Relaxed structures: P63/mmc LiNbO2(0001) on R-3c Ga2O3(0001)

6 cells of LiNbO2(0001) on 2 of Ga2O3(0001), with [01-10] along [1-210]; the film is strained by −0.6% and −0.6% in the plane and +0.3% along its normal. The learned potential PET-MAD placed the film on the substrate, for up to three pairs of terminations. DFT then relaxed up to 6 Å on each side of the interface, with the rest of the substrate held and the rest of the film rigid, and the same atoms of each slab alone.

The interface (32 Ga, 24 Li, 24 Nb and 96 O atoms), relaxed in r2SCAN+rVV10:
176
Lattice="4.9855 0 0 0 8.6351 0 0 0 51.2" pbc="T T F"
Ga 0 2.878 6.892
Ga 2.492 7.196 6.892
O 1.554 0.06 7.027
O 4.154 1.317 7.028
O 1.766 2.94 7.026
O 4.047 4.377 7.027
O 1.662 5.634 7.028
O 4.259 7.258 7.026
Ga 2.492 1.438 7.916
Ga 4.984 5.756 7.916
Ga 4.985 0 8.269
Ga 2.492 4.318 8.269
O 3.268 0.106 9.266
O 0.952 1.434 9.267
O 3.258 2.776 9.266
O 0.775 4.424 9.266
O 3.445 5.751 9.267
O 0.765 7.094 9.266
Ga 4.985 2.879 10.123
Ga 2.492 7.196 10.123
Ga 2.493 1.44 10.685
Ga 0 5.757 10.685
O 4.229 1.568 11.517
O 1.513 2.878 11.517
O 4.229 4.188 11.517
O 1.736 5.886 11.517
O 4.005 7.196 11.517
O 1.736 8.506 11.517
Ga 0 0 12.341
Ga 2.493 4.318 12.341
Ga 0 2.878 12.929
Ga 2.493 7.196 12.929
O 3.473 0 13.753
O 0.756 1.31 13.753
O 3.249 3.008 13.753
O 0.98 4.318 13.753
O 3.249 5.628 13.753
O 0.756 7.325 13.753
Ga 2.493 1.439 14.578
Ga 0 5.757 14.578
Ga 0 0 15.166
Ga 2.493 4.318 15.166
O 1.736 0.129 15.99
O 4.005 1.439 15.99
O 1.736 2.749 15.99
O 4.229 4.447 15.99
O 1.513 5.757 15.99
O 4.229 7.067 15.99
Ga 0 2.878 16.814
Ga 2.493 7.196 16.814
Ga 2.493 1.439 17.403
Ga 0 5.757 17.403
O 0.752 1.569 18.226
O 3.477 2.881 18.218
O 0.75 4.181 18.212
O 3.248 5.886 18.216
O 0.982 7.195 18.223
O 3.254 8.505 18.229
Ga 2.487 4.319 18.98
Ga 0.004 8.631 19.055
Ga 0 2.869 19.645
Ga 2.495 7.202 19.648
O 1.758 2.98 20.433
O 1.712 5.623 20.435
O 1.513 0.007 20.454
O 4.208 1.319 20.471
O 4.042 4.345 20.456
O 4.228 7.302 20.476
Ga 2.487 1.423 21.361
Ga 0.009 5.765 21.389
Ga 2.498 4.324 21.704
Ga 0.002 8.62 21.875
O 3.283 0.108 22.687
O 0.953 1.416 22.685
O 3.241 2.858 22.74
O 0.846 4.388 22.74
O 0.773 7.088 22.696
O 3.382 5.71 22.75
Ga 0.002 2.839 23.341
Ga 2.49 7.236 23.399
Li 2.509 1.401 23.942
Li 4.979 5.782 23.951
Li 2.499 4.305 24.091
O 4.177 1.497 25.142
O 1.627 2.866 25.144
O 1.739 8.539 25.116
O 4.176 4.262 25.165
O 1.685 5.748 25.159
O 4.098 7.13 25.157
Nb 0.838 1.403 26.442
Nb 3.346 8.605 26.448
Nb 3.331 2.85 26.49
Nb 0.831 4.287 26.497
Nb 3.326 5.73 26.5
Nb 0.838 7.171 26.457
O 4.171 1.401 27.789
O 1.663 2.833 27.805
O 4.16 4.286 27.828
O 1.66 5.737 27.816
O 4.168 7.179 27.8
O 1.675 8.609 27.775
Li 2.495 1.402 29.068
Li 0.011 2.84 29.078
Li 2.501 4.286 29.088
Li 0.012 5.732 29.083
Li 2.497 7.173 29.072
Li 0.007 8.606 29.067
O 0.839 1.409 30.351
O 3.332 2.848 30.351
O 0.839 4.287 30.351
O 3.332 5.726 30.351
O 0.839 7.165 30.351
O 3.332 8.604 30.351
Nb 4.163 1.407 31.68
Nb 1.67 2.846 31.68
Nb 4.163 4.286 31.68
Nb 1.67 5.725 31.68
Nb 4.163 7.164 31.68
Nb 1.67 8.603 31.68
O 0.839 1.406 33.009
O 3.331 2.846 33.009
O 0.839 4.285 33.009
O 3.331 5.724 33.009
O 0.839 7.163 33.009
O 3.331 8.602 33.009
Li 2.502 1.407 34.279
Li 0.009 2.846 34.279
Li 2.502 4.285 34.279
Li 0.009 5.724 34.279
Li 2.502 7.164 34.279
Li 0.009 8.603 34.279
O 4.165 1.406 35.551
O 1.672 2.845 35.551
O 4.165 4.285 35.551
O 1.672 5.724 35.551
O 4.165 7.163 35.551
O 1.672 8.602 35.551
Nb 0.842 1.406 36.878
Nb 3.335 2.845 36.878
Nb 0.842 4.284 36.878
Nb 3.335 5.723 36.878
Nb 0.842 7.162 36.878
Nb 3.335 8.601 36.878
O 4.165 1.407 38.205
O 1.672 2.846 38.205
O 4.165 4.285 38.205
O 1.672 5.724 38.205
O 4.165 7.164 38.205
O 1.672 8.603 38.205
Li 2.499 1.408 39.477
Li 0.023 2.845 39.473
Li 2.499 4.286 39.477
Li 0.023 5.724 39.473
Li 2.499 7.164 39.477
Li 0.023 8.602 39.473
O 0.857 1.411 40.744
O 3.316 2.85 40.711
O 0.857 4.289 40.744
O 3.316 5.728 40.711
O 0.857 7.167 40.744
O 3.316 8.606 40.711
Nb 4.153 1.408 42.028
Nb 4.153 4.286 42.028
Nb 4.153 7.165 42.028
Nb 1.684 2.848 42.089
Nb 1.684 5.726 42.089
Nb 1.684 8.605 42.089
O 3.355 2.846 43.344
O 3.355 5.725 43.344
O 3.355 8.603 43.344
O 0.81 1.408 43.416
O 0.81 4.286 43.416
O 0.81 7.165 43.416
Li 4.952 2.849 44.257
Li 4.952 5.728 44.257
Li 4.952 8.606 44.257

The strained slab of P63/mmc LiNbO2(0001) alone (24 Li, 24 Nb and 48 O atoms), relaxed in r2SCAN+rVV10:
96
Lattice="4.9855 0 0 0 8.6351 0 0 0 33.6" pbc="T T F"
Li 2.525 1.399 6.771
Li 2.525 4.277 6.771
Li 2.525 7.155 6.771
O 1.702 2.838 7.644
O 1.702 5.716 7.644
O 1.702 8.595 7.644
O 4.126 1.399 7.718
O 4.126 4.277 7.718
O 4.126 7.156 7.718
Nb 0.822 1.399 8.979
Nb 3.333 2.838 9.029
Nb 0.822 4.277 8.979
Nb 3.333 5.716 9.029
Nb 0.822 7.155 8.979
Nb 3.333 8.595 9.029
O 4.168 1.399 10.343
O 1.649 2.838 10.321
O 4.168 4.277 10.343
O 1.649 5.716 10.321
O 4.168 7.155 10.343
O 1.649 8.595 10.321
Li 2.484 1.4 11.61
Li 0.007 2.839 11.607
Li 2.484 4.278 11.61
Li 0.007 5.717 11.607
Li 2.484 7.157 11.61
Li 0.007 8.596 11.607
O 0.828 1.4 12.872
O 3.321 2.839 12.872
O 0.828 4.278 12.872
O 3.321 5.717 12.872
O 0.828 7.157 12.872
O 3.321 8.596 12.872
Nb 4.152 1.399 14.201
Nb 1.66 2.838 14.201
Nb 4.152 4.277 14.201
Nb 1.66 5.716 14.201
Nb 4.152 7.155 14.201
Nb 1.66 8.595 14.201
O 0.828 1.398 15.53
O 3.321 2.837 15.53
O 0.828 4.276 15.53
O 3.321 5.715 15.53
O 0.828 7.154 15.53
O 3.321 8.594 15.53
Li 2.491 1.398 16.8
Li 4.984 2.837 16.8
Li 2.491 4.277 16.8
Li 4.984 5.716 16.8
Li 2.491 7.155 16.8
Li 4.984 8.594 16.8
O 4.154 1.397 18.072
O 1.662 2.837 18.072
O 4.154 4.276 18.072
O 1.662 5.715 18.072
O 4.154 7.154 18.072
O 1.662 8.593 18.072
Nb 0.831 1.397 19.399
Nb 3.324 2.836 19.399
Nb 0.831 4.275 19.399
Nb 3.324 5.714 19.399
Nb 0.831 7.154 19.399
Nb 3.324 8.593 19.399
O 4.154 1.398 20.726
O 1.662 2.837 20.726
O 4.154 4.277 20.726
O 1.662 5.716 20.726
O 4.154 7.155 20.726
O 1.662 8.594 20.726
Li 2.489 1.399 21.998
Li 0.013 2.837 21.994
Li 2.489 4.277 21.998
Li 0.013 5.715 21.994
Li 2.489 7.156 21.998
Li 0.013 8.593 21.994
O 3.305 2.841 23.232
O 3.305 5.719 23.232
O 3.305 8.598 23.232
O 0.846 1.402 23.265
O 0.846 4.28 23.265
O 0.846 7.159 23.265
Nb 4.143 1.399 24.549
Nb 4.143 4.278 24.549
Nb 4.143 7.156 24.549
Nb 1.673 2.839 24.61
Nb 1.673 5.718 24.61
Nb 1.673 8.596 24.61
O 0.8 1.399 25.938
O 3.344 2.838 25.866
O 0.8 4.278 25.938
O 3.344 5.716 25.866
O 0.8 7.156 25.938
O 3.344 8.595 25.866
Li 4.942 2.84 26.778
Li 4.942 5.719 26.778
Li 4.942 8.597 26.778
